Relaxed surfaces of IPb5Te4 (I4/m)

Miller indices refer to the conventional cell with roughly a = 10.4 Å, c = 6.5 Å. A slab's termination, or an adsorbate's site, needn't be the most stable one. Unless it was free, the lattice is the bulk crystal's, which may come from another functional.

A (001) slab (4 I, 20 Pb and 16 Te atoms), relaxed in r2SCAN:
40
Lattice="10.4509 0 0 0 10.4509 0 0 0 24.311" pbc="T T F"
Pb 5.225 5.225 7.087
I 0 0 7.168
Te 4.168 2.106 7.233
Te 8.345 4.168 7.233
Te 2.106 6.283 7.233
Te 6.283 8.345 7.233
Pb 7.131 1.074 7.397
Pb 1.074 3.32 7.397
Pb 9.377 7.131 7.397
Pb 3.32 9.377 7.397
Pb 4.146 1.943 10.333
Pb 8.508 4.146 10.333
Pb 1.943 6.305 10.333
Pb 6.305 8.508 10.333
I 5.225 5.225 10.422
Pb 0 0 10.525
Te 7.332 1.063 10.453
Te 1.063 3.119 10.453
Te 9.388 7.332 10.453
Te 3.119 9.388 10.453
Pb 5.225 5.225 13.786
I 0 0 13.889
Te 4.163 2.106 13.858
Te 8.344 4.163 13.858
Te 2.106 6.288 13.858
Te 6.288 8.344 13.858
Pb 7.168 1.08 13.978
Pb 1.08 3.283 13.978
Pb 9.371 7.168 13.978
Pb 3.283 9.371 13.978
Pb 4.151 1.905 16.914
Pb 8.546 4.151 16.914
Pb 1.905 6.3 16.914
Pb 6.3 8.546 16.914
Te 7.331 1.057 17.078
Te 1.057 3.12 17.078
I 5.225 5.225 17.143
Te 9.394 7.331 17.078
Te 3.12 9.394 17.078
Pb 0 0 17.224

A (101) slab (6 I, 30 Pb and 24 Te atoms), relaxed in r2SCAN with the first 30 atoms held:
60
Lattice="8.092 0 0 -2.6866 15.9595 0 0 0 31.1502" pbc="T T F"
Te 6.724 6.59 11.663
Te 5.381 14.569 11.663
Pb 2.554 0.314 12.211
Pb 1.21 8.293 12.211
I 5.405 2.272 12.787
I 4.062 10.252 12.787
Pb 0.165 4.231 13.363
Pb -1.178 12.211 13.363
Te 2.743 5.935 13.91
Te 1.4 13.914 13.91
Pb 5.52 7.605 14.567
Pb 4.177 15.585 14.567
Te 1.352 1.615 15
Te 0.009 9.594 15
Pb 4.062 3.408 15.575
Pb 2.719 11.388 15.575
Te 6.772 5.202 16.15
Te 5.429 13.182 16.15
Pb 1.261 7.191 16.583
Pb -0.083 15.171 16.583
Te 5.381 0.882 17.24
Te 4.038 8.862 17.24
Pb -0.133 2.586 17.788
Pb -1.476 10.565 17.788
I 2.719 4.544 18.363
I 1.375 12.524 18.363
Pb 5.571 6.503 18.939
Pb 4.227 14.483 18.939
Te 1.4 0.227 19.487
Te 0.057 8.207 19.487
I 5.345 15.911 7.284
Pb 0.379 9.295 8
Pb 2.847 1.825 8.146
Te 5.302 3.666 8.33
Te 4.159 11.599 8.322
Pb -0.236 6.172 8.875
Pb -1.59 13.376 9.005
Te 2.535 7.417 9.415
Te 1.357 15.351 9.535
Pb 6.633 1.284 9.743
Pb 5.545 9.169 9.68
Te 1.381 2.901 10.616
Te 0.015 10.898 10.6
Pb 2.746 12.755 10.732
Pb 3.878 4.875 10.768
Pb 4.035 2.041 20.418
Pb 2.902 9.921 20.383
Te 6.766 3.899 20.55
Te 5.4 11.895 20.534
Pb 0.148 13.513 21.407
Pb 1.236 5.628 21.47
Te 2.737 15.405 21.615
Te 4.246 7.379 21.735
Pb 0.278 1.42 22.145
Pb -1.076 8.624 22.275
Te 2.621 3.197 22.828
Te 1.479 11.13 22.82
Pb 3.934 12.971 23.004
Pb 6.402 5.501 23.15
I -1.251 14.845 23.866

A (310) slab (4 I, 20 Pb and 16 Te atoms), relaxed in r2SCAN:
40
Lattice="6.594 0 0 3.297 16.5243 0 0 0 24.739" pbc="T T F"
Pb 3.297 2.796 7.072
I 3.297 6.22 7.08
Te 6.594 2.902 7.303
Te 6.594 16.116 7.278
Pb 3.297 16.322 7.293
Te 6.594 9.545 7.466
Te 3.297 12.849 7.495
Pb 6.594 6.376 7.635
Pb 6.594 12.882 7.638
Pb 3.297 9.749 7.748
Te 3.297 2.926 10.067
Pb 6.594 3.197 10.384
Pb 6.594 16.232 10.373
Pb 6.594 9.626 10.542
Pb 3.297 12.714 10.587
I 3.297 16.253 10.644
Te 6.594 6.315 10.657
Te 6.594 12.933 10.665
Te 3.297 9.61 10.804
Pb 3.297 5.869 11.047
Pb 3.297 4.046 13.692
Te 3.297 0.304 13.935
Te 6.594 3.6 14.082
I 6.594 10.186 14.095
Te 3.297 13.506 14.074
Pb 6.594 0.289 14.197
Pb 6.594 13.725 14.152
Pb 6.594 6.717 14.355
Pb 3.297 10.207 14.366
Te 3.297 6.988 14.672
Pb 3.297 0.166 16.991
Pb 6.594 3.539 17.104
Pb 3.297 13.557 17.101
Te 6.594 13.59 17.244
Te 6.594 0.37 17.273
Te 6.594 7.013 17.436
Pb 6.594 10.117 17.446
Te 3.297 10.323 17.461
I 3.297 3.695 17.659
Pb 3.297 7.118 17.667

A (112) slab (4 I, 20 Pb and 16 Te atoms), relaxed in r2SCAN with the first 14 atoms held:
40
Lattice="8.092 0 0 0 14.7798 0 0 0 26.4637" pbc="T T F"
Te 1.367 1.444 11.43
Pb 1.508 8.986 11.493
Te 2.695 5.946 12.023
Pb 2.554 13.183 11.96
Pb 3.947 3.123 12.581
Te 4.087 10.358 12.643
I 5.405 0 13.232
Pb 5.405 7.39 13.232
Te 6.724 4.422 13.82
Pb 6.863 11.657 13.882
Te 0.024 8.834 14.441
Pb 0.165 1.597 14.504
Pb 1.21 5.793 14.97
Te 1.352 13.336 15.034
I 0.048 0.005 7.323
Te 1.321 4.397 7.884
Pb 1.554 11.841 8.069
Pb 2.578 1.702 8.592
Te 2.654 8.872 8.565
Pb 3.655 5.879 9.085
Te 4.032 13.254 9.097
Te 5.353 2.956 9.743
Pb 5.074 10.375 9.743
Pb 6.67 0.109 10.185
I 6.784 7.357 10.318
Pb 0.012 4.279 10.605
Te 0.071 11.814 10.695
Te 2.701 2.946 15.718
I 4.024 7.387 16.233
Pb 3.974 14.406 16.514
Pb 2.852 10.951 16.638
Pb 5.643 4.111 16.686
Te 5.784 11.846 16.751
Te 6.834 1.413 17.283
Pb 7.232 8.86 17.417
Te 8.05 5.823 17.873
Pb 1.365 13.39 18.119
Pb 1.513 1.816 18.363
Pb 2.53 6.797 18.979
Te 1.584 9.532 19.189
